Relaxed structures from a DFT study of the Σ3 (110) twist grain boundary in rock-salt TaC

They can include metastable forms and reference structures, such as a clean host or a free molecule. Learned potentials proposed many of the starting structures, and made any amorphous part.

One form of the boundary (52 C and 52 Ta atoms), relaxed in r2SCAN:
104
Lattice="5.4647 0 0 0 7.7282 -0.0001 1.229 2.6569 28.4375" pbc="T T T"
Ta 5.027 1.298 0.795
C 3.186 2.568 0.781
Ta 1.34 3.846 0.793
C 5.019 5.166 0.807
Ta 3.181 6.435 0.811
C 1.369 7.725 0.781
Ta 4.085 3.858 2.33
Ta 2.278 1.28 2.374
C 0.459 2.554 2.354
C 2.282 5.157 2.36
Ta 0.465 6.454 2.413
C 4.107 7.726 2.385
C 3.177 2.524 3.928
Ta 1.394 3.837 3.883
C 5.049 5.208 3.919
Ta 5.033 1.265 3.951
C 1.365 7.707 4.024
Ta 3.16 6.48 4.066
Ta 4.18 3.873 5.249
Ta 2.291 1.308 5.477
C 2.239 5.096 5.487
C 4.08 7.726 5.54
C 0.453 2.579 5.616
Ta 0.379 6.265 5.607
C 1.063 2.59 7.007
C 4.637 5.103 7.086
Ta 4.786 1.278 7.151
Ta 2.729 3.944 7.405
Ta 1.92 1.316 8.75
C 3.79 2.568 8.686
Ta 5.584 3.908 8.706
Ta 3.881 6.391 8.698
C 5.618 7.759 8.676
C 1.964 5.228 8.77
Ta 1.086 6.505 10.188
C 2.887 7.761 10.243
Ta 4.67 1.349 10.282
C 1.07 2.588 10.259
C 4.705 5.22 10.256
Ta 2.896 3.865 10.358
Ta 5.629 3.913 11.811
Ta 3.795 6.5 11.838
Ta 1.978 1.317 11.86
C 3.805 2.607 11.877
C 1.981 5.19 11.857
C 5.614 7.771 11.856
Ta 4.697 1.352 13.43
C 1.066 2.625 13.427
Ta 2.912 3.887 13.443
C 4.714 5.196 13.42
Ta 1.074 6.467 13.414
C 2.891 7.761 13.419
C 3.803 2.624 15.019
Ta 5.619 3.918 15.023
C 1.98 5.189 15.017
Ta 3.782 6.498 14.994
C 5.628 7.76 15.01
Ta 1.997 9.033 15.008
C 1.08 2.614 16.581
Ta 2.899 3.885 16.6
C 4.713 5.195 16.58
Ta 1.064 6.471 16.626
C 2.889 7.778 16.561
Ta 4.716 9.068 16.577
Ta 3.797 6.52 18.08
C 3.807 2.624 18.195
Ta 5.608 3.88 18.249
C 1.988 5.165 18.182
C 5.624 7.797 18.178
Ta 2.023 9.036 18.156
Ta 2.812 3.993 19.739
C 4.729 5.157 19.667
Ta 1.109 6.477 19.731
Ta 4.774 9.069 19.688
C 1.075 2.626 19.761
C 2.904 7.817 19.751
Ta 3.965 6.441 21.032
Ta 1.908 9.107 21.287
C 2.057 5.281 21.351
C 5.631 7.795 21.43
Ta 6.314 4.12 22.83
C 6.24 7.806 22.821
C 2.613 2.658 22.898
C 4.455 5.289 22.95
Ta 4.403 9.077 22.961
Ta 2.514 6.512 23.189
C 5.328 2.678 24.413
Ta 3.534 3.905 24.371
C 1.645 5.177 24.519
C 3.516 7.861 24.509
Ta 1.661 9.119 24.486
Ta 5.299 6.548 24.555
Ta 6.229 3.931 26.025
C 2.586 2.658 26.052
C 4.411 5.228 26.078
Ta 2.609 6.527 26.108
C 6.235 7.83 26.083
Ta 4.416 9.105 26.063
Ta 3.512 3.95 27.626
C 1.675 5.219 27.631
Ta 5.353 6.539 27.644
Ta 1.666 9.087 27.643
C 5.325 2.66 27.657
C 3.507 7.816 27.656

One form of the boundary (54 C and 54 Ta atoms), relaxed in r2SCAN:
108
Lattice="5.4647 0 0 0 7.7282 0.0036 0 -2.874 28.8504" pbc="T T T"
C 1.371 0.001 0.788
Ta 5.016 1.291 0.794
C 3.18 2.56 0.794
Ta 1.366 3.871 0.786
C 5.02 5.161 0.79
Ta 3.177 6.427 0.797
Ta 4.113 3.842 2.315
C 4.106 0.019 2.376
Ta 2.27 1.293 2.406
C 0.453 2.555 2.372
C 2.279 5.156 2.358
Ta 0.442 6.44 2.391
C 3.183 2.549 3.95
Ta 1.408 3.9 3.919
C 5.025 5.185 3.888
Ta 3.178 6.446 3.91
C 1.359 0.007 3.985
Ta 5.004 1.249 4.022
Ta 4.177 3.895 5.291
C 4.072 0.019 5.533
C 2.228 5.044 5.524
Ta 2.282 1.335 5.568
Ta 0.359 6.406 5.562
C 0.448 2.597 5.673
Ta 2.948 6.481 6.825
C 1.143 2.673 7.014
Ta 4.913 1.217 7.213
C 4.727 5.081 7.213
C 1.143 -0.239 7.412
Ta 2.948 3.681 7.601
C 0.448 -0.163 8.753
Ta 2.282 1.099 8.858
C 4.072 2.415 8.893
Ta 0.359 3.756 8.863
C 2.228 5.118 8.902
Ta 4.177 6.267 9.135
Ta 5.004 1.184 10.404
C 1.359 2.426 10.441
C 3.183 -0.115 10.476
Ta 3.178 3.716 10.515
C 5.025 4.977 10.538
Ta 1.408 6.262 10.507
Ta 2.27 1.14 12.02
Ta 0.442 3.722 12.035
C 0.453 -0.122 12.054
C 4.106 2.415 12.05
C 2.279 5.006 12.068
Ta 4.113 6.32 12.111
C 3.18 -0.126 13.632
Ta 5.016 1.143 13.632
C 1.371 2.433 13.638
Ta 3.177 3.735 13.629
C 5.02 5.001 13.636
Ta 1.366 6.291 13.639
Ta 4.099 -1.423 15.212
C 0.445 -0.133 15.216
Ta 2.288 1.133 15.222
C 4.093 2.435 15.214
Ta 0.449 3.724 15.22
C 2.285 4.994 15.22
Ta 1.352 -1.453 16.74
C 3.186 -0.139 16.784
Ta 5.023 1.146 16.817
C 1.359 2.453 16.802
Ta 3.195 3.727 16.832
C 5.012 4.989 16.797
Ta 4.057 -1.395 18.345
C 0.439 -0.11 18.314
Ta 2.286 1.152 18.336
C 4.105 2.441 18.411
Ta 0.461 3.683 18.448
C 2.281 4.983 18.376
Ta 1.288 -1.399 19.716
C 3.236 -0.25 19.95
Ta 5.106 1.111 19.988
C 1.393 2.453 19.959
Ta 3.183 3.769 19.994
C 5.016 5.031 20.098
Ta 2.517 1.187 21.251
C 4.322 5.107 21.439
C 0.738 -0.213 21.639
Ta 0.552 3.651 21.639
C 4.322 2.194 21.838
Ta 2.517 -1.614 22.027
C 5.016 2.27 23.179
Ta 5.106 -1.538 23.289
C 3.236 -0.177 23.328
Ta 3.183 3.533 23.283
C 1.393 4.849 23.319
Ta 1.288 0.972 23.561
Ta 0.461 3.618 24.83
Ta 2.286 -1.579 24.941
Ta 4.057 0.968 24.932
C 2.281 2.318 24.902
C 4.105 4.86 24.867
C 0.439 -0.317 24.964
Ta 3.195 3.574 26.446
Ta 5.023 -1.573 26.461
C 3.186 -0.288 26.494
Ta 1.352 1.026 26.537
C 5.012 2.312 26.48
C 1.359 4.848 26.476
Ta 2.288 -1.56 28.055
C 0.445 -0.294 28.062
Ta 4.099 0.996 28.065
C 2.285 2.308 28.057
Ta 0.449 3.577 28.058
C 4.093 4.867 28.064

One form of the boundary (100 C and 100 Ta atoms), relaxed in r2SCAN:
200
Lattice="10.9293 0 0.0009 0 7.7282 0.0003 -2.4802 -2.4822 27.109" pbc="T T T"
Ta 6.356 1.276 0.048
C 10.022 2.584 -0.001
Ta 2.727 3.863 0.01
C 0.909 5.146 0.001
C 6.366 5.139 0.005
Ta 10.038 6.441 0.031
C 8.189 7.72 0.004
C 0.001 0.016 1.568
C 5.458 0.025 1.582
Ta 3.642 1.288 1.611
Ta 9.105 1.278 1.613
C 1.821 2.567 1.59
C 7.274 2.574 1.591
Ta 5.44 3.846 1.632
Ta 0.02 3.868 1.627
C 3.641 5.149 1.564
C 9.097 5.138 1.557
Ta 7.269 6.448 1.563
Ta 1.843 6.466 1.552
C 8.201 0.039 3.146
Ta 8.221 3.853 3.119
C 0.901 5.119 3.097
C 6.327 5.108 3.132
Ta 9.974 6.402 3.126
Ta 4.528 6.477 3.089
C 2.742 0.045 3.161
Ta 0.89 1.279 3.152
C 4.549 2.593 3.234
C 10.035 2.57 3.2
Ta 6.388 1.363 3.252
Ta 2.753 3.844 3.264
Ta 1.754 6.388 4.475
Ta 7.198 6.458 4.492
Ta 3.62 1.263 4.708
C 1.869 2.541 4.745
C 3.666 5.22 4.735
C 9.156 5.259 4.722
C 0.019 -0.015 4.841
Ta 9.123 1.224 4.754
C 7.284 2.585 4.752
Ta 0.209 3.874 4.814
Ta 5.461 4.075 4.772
C 5.468 0.004 4.899
Ta 8.492 3.778 6.004
C 10.31 -0.111 6.204
C 4.781 0.013 6.273
Ta 1.088 1.31 6.357
C 1.248 5.217 6.368
C 6.682 5.193 6.395
Ta 6.501 1.364 6.453
C 10.313 2.76 6.589
Ta 3.085 6.428 6.717
Ta 8.516 6.566 6.752
C 0.146 2.668 7.887
C 2 0.068 7.986
C 7.407 0.091 8.049
Ta 9.217 1.392 7.978
C 5.59 2.593 8.038
Ta 1.96 4.035 8.043
C 9.252 5.101 8.029
Ta 5.687 6.423 8.019
Ta 0.182 6.51 8.007
Ta 3.861 1.323 8.07
C 3.828 5.162 8.107
Ta 7.252 3.897 8.281
Ta 1.055 1.326 9.525
C -0.775 0.067 9.575
C 4.686 0.06 9.588
Ta 6.54 1.281 9.623
C 2.863 2.602 9.554
C 8.336 2.618 9.623
Ta 4.638 3.885 9.572
Ta -0.804 3.957 9.601
C 1.058 5.18 9.568
Ta 8.335 6.492 9.649
C 6.476 5.231 9.692
Ta 2.855 6.524 9.677
Ta 9.255 1.331 11.138
C 7.418 0.048 11.223
C 1.933 0.079 11.168
Ta 3.769 1.359 11.197
C 0.135 2.61 11.153
C 5.603 2.604 11.219
Ta 1.956 3.881 11.169
C 3.774 5.199 11.196
C 9.233 5.203 11.19
Ta 0.15 6.465 11.155
Ta 5.585 6.5 11.164
Ta 7.396 3.899 11.255
Ta 1.042 1.331 12.727
C 1.03 5.205 12.744
Ta 8.334 6.49 12.749
C -0.778 0.041 12.756
C 4.68 0.043 12.768
Ta 6.513 1.335 12.812
C 2.856 2.626 12.757
C 8.336 2.613 12.77
Ta -0.774 3.908 12.756
Ta 4.671 3.913 12.771
C 6.497 5.203 12.775
Ta 2.838 6.497 12.766
Ta 5.614 -1.25 14.343
C 1.954 0.044 14.334
Ta 3.78 1.334 14.338
C 0.115 2.634 14.34
Ta 1.938 3.912 14.297
C 3.771 5.204 14.342
Ta 0.118 -1.243 14.36
C 7.421 0.042 14.365
Ta 9.225 1.339 14.354
C 5.595 2.621 14.352
Ta 7.41 3.916 14.383
C 9.229 5.206 14.353
Ta 2.867 -1.253 15.945
C -0.781 0.044 15.92
C 4.677 0.048 15.913
Ta 1.056 1.348 15.854
Ta 6.496 1.366 15.94
C 2.849 2.643 15.89
Ta 4.682 3.888 15.912
C 1.033 5.198 15.886
C 6.518 5.168 15.942
Ta 8.301 -1.218 15.955
C 8.316 2.637 15.956
Ta -0.803 3.916 15.971
Ta 5.596 -1.277 17.432
C 1.975 0.016 17.417
Ta 0.116 -1.245 17.46
C 7.393 0.067 17.541
Ta 9.256 1.29 17.508
Ta 3.814 1.362 17.537
C 0.115 2.629 17.486
Ta 1.911 3.966 17.487
C 3.765 5.187 17.521
C 9.226 5.18 17.534
C 5.589 2.645 17.556
Ta 7.396 3.921 17.584
Ta 1.199 1.35 18.828
C 4.624 0.085 19.003
Ta 4.59 3.924 19.039
Ta 8.269 -1.263 19.102
Ta 2.764 -1.176 19.091
C -0.801 0.146 19.08
Ta 6.491 1.212 19.066
C 2.861 2.654 19.071
Ta -0.766 3.855 19.132
C 1.045 5.156 19.061
C 6.451 5.179 19.124
C 8.305 2.579 19.222
Ta -0.065 -1.319 20.357
Ta 5.367 -1.181 20.392
C -1.862 2.487 20.52
C 7.203 0.03 20.742
C 1.769 0.054 20.714
Ta 1.95 3.883 20.657
Ta 7.363 3.937 20.752
C 3.671 5.234 20.836
C -1.859 5.358 20.905
Ta -0.041 1.469 21.106
C 2.983 5.243 22.21
Ta 2.991 1.172 22.337
Ta 8.243 1.373 22.295
C 8.432 5.262 22.269
C -0.705 -0.012 22.388
C 4.786 0.027 22.375
C 1.167 2.662 22.357
C 6.583 2.706 22.365
Ta -0.671 4.023 22.355
Ta 4.831 3.984 22.402
Ta 1.254 -1.211 22.617
Ta 6.697 -1.141 22.634
Ta 5.698 1.403 23.845
C -1.584 2.677 23.91
C 3.903 2.654 23.876
Ta 2.063 3.884 23.857
C 5.71 5.202 23.949
Ta -1.522 -1.155 23.983
Ta 3.924 -1.23 24.021
C 2.125 0.139 23.978
C 7.55 0.128 24.012
Ta 0.231 1.394 23.99
Ta 7.561 3.968 23.957
C 0.25 5.208 23.963
Ta 1.182 -1.201 25.546
C 4.81 0.098 25.545
Ta 3.012 1.401 25.478
Ta 8.431 1.379 25.483
C 1.178 2.673 25.518
C 6.631 2.68 25.519
Ta -0.653 3.969 25.496
Ta 4.809 3.959 25.498
C 2.994 5.222 25.527
C 8.45 5.231 25.541
Ta 6.608 -1.219 25.557
C -0.645 0.109 25.552
C 0.262 -2.473 27.105
Ta -1.586 -1.194 27.079
C 2.085 0.108 27.104
Ta 5.725 1.384 27.099
Ta 2.096 3.971 27.062

One form of the boundary (48 C and 48 Ta atoms), relaxed in r2SCAN:
96
Lattice="5.4647 0 -0.0007 0 7.7282 0.0007 -1.8175 -2.5748 25.6807" pbc="T T T"
Ta 4.106 0.023 0.834
C 2.28 1.297 0.783
Ta 0.451 2.568 0.801
C 4.097 3.854 0.788
Ta 2.275 5.136 0.798
C 0.456 6.443 0.778
Ta 1.376 -0.012 2.329
Ta 5.001 5.156 2.324
C 5.017 1.312 2.389
Ta 3.188 2.584 2.444
C 1.362 3.844 2.39
C 3.187 6.441 2.369
C 0.457 6.44 3.819
Ta 0.455 2.573 3.948
Ta 4.037 0.01 3.968
C 2.277 1.323 3.976
C 4.102 3.835 3.979
Ta 2.353 5.165 3.969
Ta 1.226 -0.018 5.283
Ta -0.312 5.174 5.28
Ta 3.187 2.579 5.62
C 3.185 6.441 5.641
C 4.93 1.219 5.727
C 1.441 3.931 5.721
C 4.174 1.224 7.121
C 2.202 3.934 7.117
Ta 0.457 2.576 7.221
C 0.455 6.442 7.193
Ta 2.418 -0.016 7.558
Ta 3.957 5.176 7.557
Ta -0.381 -0.007 8.873
C 1.368 1.323 8.863
Ta 3.188 2.579 8.894
C -0.456 3.834 8.861
Ta 1.294 5.163 8.871
C 3.188 6.442 9.023
Ta 0.455 2.578 10.397
Ta 2.271 0.005 10.512
C 4.093 1.311 10.451
C 2.283 3.846 10.451
Ta 4.105 5.151 10.512
C 0.456 6.442 10.47
Ta -0.448 0.014 12.012
Ta 1.359 5.142 12.012
C 1.364 1.297 12.051
Ta 3.188 2.578 12.072
C -0.452 3.859 12.052
C 3.188 6.442 12.067
C 0.456 -1.287 13.614
C 4.096 1.297 13.629
Ta 0.456 2.578 13.609
C 2.28 3.859 13.63
Ta 2.285 0.014 13.669
Ta 4.092 5.142 13.668
C 3.188 -1.286 15.21
Ta -0.461 0.005 15.169
C 1.361 1.31 15.23
C -0.449 3.844 15.23
Ta 1.373 5.151 15.169
Ta 3.189 2.577 15.284
C 0.456 -1.286 16.658
Ta 2.35 -0.007 16.809
C 4.1 1.322 16.82
Ta 0.456 2.576 16.787
C 2.276 3.833 16.818
Ta 4.026 5.163 16.808
Ta -0.313 -0.02 18.124
Ta 1.226 5.172 18.123
C 3.189 -1.287 18.488
Ta 3.187 2.58 18.46
C 1.442 1.221 18.564
C -0.53 3.931 18.56
C 0.459 -1.285 20.04
C 2.203 1.225 19.96
C -1.286 3.936 19.954
Ta 0.457 2.577 20.061
Ta 3.956 -0.018 20.401
Ta 2.418 5.174 20.397
Ta 1.291 -0.009 21.712
C -0.458 1.321 21.702
Ta 3.189 2.582 21.733
C 1.367 3.833 21.704
Ta -0.393 5.146 21.712
C 3.187 -1.284 21.862
Ta 0.456 2.572 23.237
C 0.457 -1.285 23.312
C 2.282 1.312 23.29
C -1.373 3.844 23.292
Ta -1.357 0 23.357
Ta 2.268 5.168 23.351
Ta -0.461 5.133 24.847
C 3.188 -1.287 24.903
Ta 1.369 0.02 24.883
C -0.453 1.301 24.893
Ta 3.193 2.588 24.88
C 1.364 3.858 24.897

One form of the boundary (53 C and 53 Ta atoms), relaxed in r2SCAN:
106
Lattice="5.4647 0 -0.0002 0 7.7282 0.0016 -2.7177 3.571 28.9854" pbc="T T T"
Ta 0 0 0
C 0 3.864 0
Ta 3.645 5.158 0.012
C 1.817 6.433 0.006
Ta 2.738 7.733 1.546
C 0.912 1.288 1.589
Ta 4.549 2.574 1.56
C 2.734 3.866 1.59
Ta 0.914 5.151 1.56
C 4.555 6.44 1.592
C 3.642 1.276 3.15
C -0.011 3.856 3.127
Ta 1.828 2.572 3.16
Ta 3.628 5.171 3.184
C 1.83 6.458 3.158
Ta 0.016 7.715 3.184
Ta 4.582 2.561 4.696
C 2.741 3.879 4.737
Ta 0.888 5.129 4.737
C 0.892 1.265 4.758
C 4.544 6.451 4.759
Ta 2.719 7.77 4.802
Ta 1.842 2.581 6.155
Ta 3.648 5.159 6.215
C 0.062 3.94 6.26
Ta -0.063 7.682 6.251
C 3.626 1.252 6.428
C 1.842 6.409 6.353
Ta 4.503 2.828 7.649
C 1.342 6.652 7.65
C 3.633 4.398 8.871
C 1.85 6.982 8.933
C 0.067 1.717 9.023
Ta -0.058 5.7 9.026
Ta 1.851 3.075 9.132
Ta 3.654 8.216 9.067
C 2.745 1.773 10.545
C 0.897 4.387 10.52
Ta 2.727 5.612 10.491
C -0.914 6.934 10.529
Ta 0.899 8.245 10.54
Ta -0.878 3.089 10.606
C -0.001 1.795 12.15
Ta 1.835 3.082 12.133
C 3.65 4.375 12.138
Ta 0.021 5.667 12.099
C 1.836 6.921 12.126
Ta 3.63 8.213 12.115
C 2.737 1.785 13.695
Ta -0.906 3.073 13.701
C 0.918 4.366 13.703
Ta 2.749 5.649 13.702
C -0.902 6.943 13.693
Ta 0.909 8.241 13.686
Ta 1.837 3.064 15.299
C 3.648 4.363 15.291
Ta -0.003 5.656 15.283
C 1.829 6.939 15.282
Ta 3.652 8.232 15.284
C 0.009 9.52 15.289
C -0.904 6.93 16.847
C 2.747 9.51 16.835
Ta -0.884 3.092 16.869
C 0.91 4.384 16.859
Ta 2.725 5.638 16.885
Ta 0.911 8.223 16.852
Ta 1.847 3.06 18.445
Ta 3.624 8.216 18.379
C 0.001 9.532 18.44
C 3.66 4.371 18.456
Ta 0.019 5.693 18.493
C 1.849 6.918 18.464
Ta -0.908 3.089 19.918
Ta 0.895 8.23 19.852
Ta 2.804 5.605 19.959
C 2.679 9.588 19.961
C 0.896 4.323 20.052
C -0.887 6.907 20.113
C 1.404 4.654 21.334
Ta -1.757 8.477 21.336
C 0.904 4.896 22.632
C -0.88 10.053 22.557
Ta 2.809 3.623 22.734
C 2.685 7.365 22.724
Ta -0.902 6.146 22.769
Ta 0.904 8.724 22.83
Ta 0.027 3.535 24.183
C -1.798 4.854 24.226
Ta 1.858 6.176 24.248
C 0.005 7.426 24.248
C 1.854 10.04 24.226
Ta -1.836 8.744 24.289
Ta 2.73 3.59 25.801
C 0.916 4.847 25.827
Ta -0.882 6.135 25.8
Ta 0.918 8.733 25.824
C -0.896 10.029 25.835
C 2.758 7.45 25.858
Ta 0.008 3.572 27.438
C -1.809 4.865 27.393
Ta 1.833 6.155 27.424
C 0.012 7.439 27.395
Ta -1.803 8.731 27.425
C 1.834 10.017 27.396
C 0.929 4.872 28.979
Ta -0.899 6.147 28.973
